Relaxed structures: Fm-3m Au(110) on I-42d CuGaTe2(110)

4 cells of Au(110) on 1 of CuGaTe2(110), with [1-11] along [1-11]; the film is strained by +3.2% and +2.9% in the plane and −3.2% along its normal. The learned potential PET-MAD placed the film on the substrate, for up to three pairs of terminations. DFT then relaxed up to 6 Å on each side of the interface, with the rest of the substrate held and the rest of the film rigid, and the same atoms of each slab alone.

The interface (32 Au, 11 Cu, 11 Ga and 22 Te atoms), relaxed in r2SCAN+rVV10:
76
Lattice="7.338 0 0 -2.427 6.925 0 0 0 48" pbc="T T F"
Te 2.336 6.11 7.388
Te -0.088 2.702 7.671
Ga 6.858 0.208 8.333
Cu 2.103 3.822 8.362
Cu 1.431 6.836 9.683
Te 3.663 2.519 9.834
Ga 6.097 3.525 9.868
Te -1.1 6.148 9.927
Te 2.49 6.083 11.917
Cu 0 0.014 11.977
Te -0.034 2.576 12.032
Ga 2.457 3.441 11.981
Ga 3.669 0 14.105
Cu -1.214 3.462 14.105
Te -1.235 6.019 14.056
Te 3.704 2.637 14.154
Ga 0 0 16.227
Te 0.035 2.637 16.179
Cu 2.455 3.462 16.227
Te 2.434 6.019 16.276
Cu 3.669 0 18.35
Te 3.648 2.557 18.301
Ga -1.214 3.462 18.35
Te -1.178 6.099 18.399
Te 2.491 6.099 20.423
Cu 0 0 20.472
Te -0.021 2.557 20.521
Ga 2.455 3.462 20.472
Te -1.235 6.019 22.546
Ga 3.669 0 22.595
Te 3.704 2.637 22.643
Cu -1.214 3.462 22.595
Te 0.043 2.631 24.625
Cu 2.467 3.431 24.741
Te 2.463 5.99 24.729
Ga -2.386 6.915 24.771
Cu 3.59 0.027 26.659
Ga 6.009 3.501 26.674
Te 3.607 2.544 26.861
Te -1.218 6.103 26.999
Te 0.124 2.559 28.661
Te 2.507 6.02 28.69
Ga 2.757 3.334 29.342
Cu 7.227 0.108 29.469
Au 1.725 1.484 30.902
Au 4.137 4.939 30.888
Au -0.909 3.316 30.953
Au 1.569 6.749 31.007
Au 6.522 0.662 32.146
Au 4.013 2.442 32.24
Au 1.569 4.143 32.239
Au -0.9 5.904 32.212
Au 1.506 1.589 33.714
Au -0.939 3.324 33.671
Au 3.959 5.057 33.712
Au 1.521 6.802 33.695
Au 6.379 0.74 35.009
Au 1.489 4.202 35.037
Au 3.938 2.471 35.06
Au -0.932 5.917 35.057
Au 1.485 1.602 36.47
Au -0.956 3.333 36.47
Au 3.941 5.064 36.47
Au 1.499 6.795 36.47
Au 6.375 0.734 37.805
Au 3.933 2.466 37.805
Au 1.492 4.197 37.805
Au -0.949 5.928 37.805
Au 1.486 1.596 39.41
Au -0.955 3.328 39.41
Au 3.942 5.059 39.41
Au 1.5 6.79 39.41
Au 6.378 0.73 40.539
Au 3.937 2.462 40.539
Au 1.496 4.193 40.539
Au -0.946 5.924 40.539

The slab of I-42d CuGaTe2(110) alone (11 Cu, 11 Ga and 22 Te atoms), relaxed in r2SCAN+rVV10:
44
Lattice="7.338 0 0 -2.427 6.925 0 0 0 35.84" pbc="T T F"
Te 2.336 6.11 6.955
Te -0.088 2.702 7.238
Ga 6.858 0.208 7.9
Cu 2.103 3.822 7.929
Cu 1.431 6.836 9.25
Te 3.663 2.519 9.401
Ga 6.097 3.525 9.435
Te -1.1 6.148 9.493
Cu 0 0.014 11.544
Ga 2.457 3.441 11.548
Te 2.49 6.083 11.484
Te -0.034 2.576 11.599
Te -1.235 6.019 13.623
Ga 3.669 0 13.672
Te 3.704 2.637 13.721
Cu -1.214 3.462 13.672
Te 0.035 2.637 15.745
Ga 0 0 15.794
Cu 2.455 3.462 15.794
Te 2.434 6.019 15.843
Cu 3.669 0 17.917
Te 3.648 2.557 17.868
Ga -1.214 3.462 17.917
Te -1.178 6.099 17.966
Cu 0 0 20.039
Ga 2.455 3.462 20.039
Te 2.491 6.099 19.99
Te -0.021 2.557 20.088
Te -1.235 6.019 22.113
Ga 3.669 0 22.162
Te 3.704 2.637 22.21
Cu -1.214 3.462 22.162
Te 0.012 2.645 24.234
Ga 0.023 0.005 24.279
Cu 2.443 3.454 24.287
Te 2.449 6.027 24.35
Te 3.632 2.464 26.334
Ga 6.068 3.462 26.391
Te -1.141 6.094 26.427
Cu 1.379 6.771 26.585
Cu 6.916 0.206 27.93
Ga 2.13 3.841 27.937
Te -0.1 2.646 28.582
Te 2.393 6.164 28.864

The strained slab of Fm-3m Au(110) alone (32 Au atoms), relaxed in r2SCAN+rVV10:
32
Lattice="7.338 0 0 -2.427 6.925 0 0 0 23.04" pbc="T T F"
Au 1.478 1.613 6.778
Au -0.963 3.345 6.778
Au 3.934 5.076 6.778
Au 1.493 6.807 6.778
Au 6.367 0.748 7.942
Au 3.926 2.479 7.942
Au 1.485 4.21 7.942
Au -0.956 5.942 7.942
Au 1.475 1.614 9.511
Au -0.966 3.345 9.511
Au 3.93 5.076 9.511
Au 1.489 6.808 9.511
Au 6.364 0.748 10.799
Au 3.923 2.479 10.799
Au 1.482 4.211 10.799
Au -0.96 5.942 10.799
Au 1.474 1.614 12.246
Au -0.967 3.345 12.246
Au 3.93 5.076 12.246
Au 1.488 6.807 12.246
Au 6.364 0.746 13.581
Au 3.922 2.478 13.581
Au 1.481 4.209 13.581
Au -0.96 5.94 13.581
Au 1.475 1.608 15.187
Au -0.966 3.34 15.187
Au 3.931 5.071 15.187
Au 1.489 6.802 15.187
Au 6.367 0.742 16.316
Au 3.926 2.474 16.316
Au 1.485 4.205 16.316
Au -0.957 5.936 16.316
